Relaxed crystal structures

TlNi3Se3 (R-3), relaxed in r2SCAN:
{"group": "R-3", "cell": {"a": 6.471, "c": 24.314}, "sites": [["Tl", "6c", 0, 0, 0.1668], ["Ni", "18f", 0.002, 0.3373, 0.3637], ["Se", "18f", 0.0016, 0.3311, 0.6001]]}

Tl3ScSe3 (P21/m), relaxed in r2SCAN:
{"group": "P2_1/m", "cell": {"a": 8.807, "b": 4.042, "c": 11.88, "beta": 93.63}, "sites": [["Tl", "2e", 0.1107, 0.25, 0.3553], ["Tl", "2e", 0.1622, 0.25, 0.8582], ["Tl", "2e", 0.6586, 0.25, 0.8797], ["Sc", "2e", 0.6099, 0.25, 0.3851], ["Se", "2e", 0.1778, 0.25, 0.6058], ["Se", "2e", 0.5898, 0.25, 0.1551], ["Se", "2e", 0.6012, 0.25, 0.6134]]}

Tl3ErSe3 (P21/m), relaxed in r2SCAN:
{"group": "P2_1/m", "cell": {"a": 8.949, "b": 4.166, "c": 12.164, "beta": 95.64}, "sites": [["Tl", "2e", 0.1067, 0.25, 0.3567], ["Tl", "2e", 0.1743, 0.25, 0.8534], ["Tl", "2e", 0.6586, 0.25, 0.8823], ["Er", "2e", 0.6091, 0.25, 0.3839], ["Se", "2e", 0.1728, 0.25, 0.6046], ["Se", "2e", 0.5842, 0.25, 0.1503], ["Se", "2e", 0.6098, 0.25, 0.6179]]}

Tl3ErSe3 (R-3), relaxed in r2SCAN:
{"group": "R-3", "cell": {"a": 7.297, "c": 29.303}, "sites": [["Er", "6c", 0, 0, 0.3337], ["Se", "18f", 0.3637, 0.0019, 0.0555], ["Tl", "18f", 0.6878, -0.0017, 0.1157]]}

Tl2Zr3Se6 (C2/m), relaxed in r2SCAN:
{"group": "C2/m", "cell": {"a": 6.575, "b": 11.399, "c": 8.362, "beta": 105.31}, "sites": [["Tl", "4g", 0, 0.1662, 0], ["Zr", "2c", 0, 0, 0.5], ["Zr", "4h", 0, 0.3318, 0.5], ["Se", "4i", 0.2676, 0, 0.3005], ["Se", "8j", 0.2345, 0.166, 0.7007]]}

RbTlSe3 (Cmc21), relaxed in r2SCAN:
{"group": "Cmc2_1", "cell": {"a": 7.645, "b": 10.698, "c": 7.891}, "sites": [["Rb", "4a", 0, 0.0718, 0], ["Tl", "4a", 0, 0.398, 0.2196], ["Se", "4a", 0, 0.2863, 0.6611], ["Se", "8b", 0.243, 0.3267, 0.842]]}

RbTlSe3 (P21/c), relaxed in r2SCAN:
{"group": "P2_1/c", "cell": {"a": 7.337, "b": 13.166, "c": 7.769, "beta": 102.62}, "sites": [["Rb", "4e", 0.7702, 0.0509, 0.7598], ["Tl", "4e", 0.1359, 0.2269, 0.4814], ["Se", "4e", 0.9215, 0.181, 0.1712], ["Se", "4e", 0.4072, 0.3599, 0.4429], ["Se", "4e", 0.2558, 0.4386, 0.1777]]}

RbTlSe3 (Cmc21), relaxed in r2SCANh:
{"group": "Cmc2_1", "cell": {"a": 7.649, "b": 10.659, "c": 7.933}, "sites": [["Rb", "4a", 0, 0.0711, 0], ["Tl", "4a", 0, 0.3978, 0.2193], ["Se", "4a", 0, 0.2855, 0.6614], ["Se", "8b", 0.2417, 0.3265, 0.8399]]}

RbTlSe3 (P21/c), relaxed in r2SCANh:
{"group": "P2_1/c", "cell": {"a": 7.412, "b": 13.152, "c": 7.691, "beta": 102.23}, "sites": [["Rb", "4e", 0.7742, 0.0546, 0.7598], ["Tl", "4e", 0.1472, 0.2269, 0.4884], ["Se", "4e", 0.9364, 0.1802, 0.1788], ["Se", "4e", 0.4153, 0.3583, 0.4501], ["Se", "4e", 0.2668, 0.4375, 0.1839]]}

CsTl3Se2 (C2/m), relaxed in r2SCAN:
{"group": "C2/m", "cell": {"a": 19.323, "b": 4.393, "c": 10.648, "beta": 104.46}, "sites": [["Cs", "4i", 0.0957, 0, 0.1442], ["Tl", "4i", 0.0623, 0, 0.6587], ["Tl", "4i", 0.2873, 0, 0.1176], ["Tl", "4i", 0.3369, 0, 0.4973], ["Se", "4i", 0.2376, 0, 0.6852], ["Se", "4i", 0.4386, 0, 0.1513]]}

Tl2Se (P-3m1), no spin, relaxed in r2SCAN:
{"group": "P-3m1", "cell": {"a": 4.456, "c": 5.808}, "sites": [["Se", "1a", 0, 0, 0], ["Tl", "2d", "1/3", "2/3", 0.2823]]}
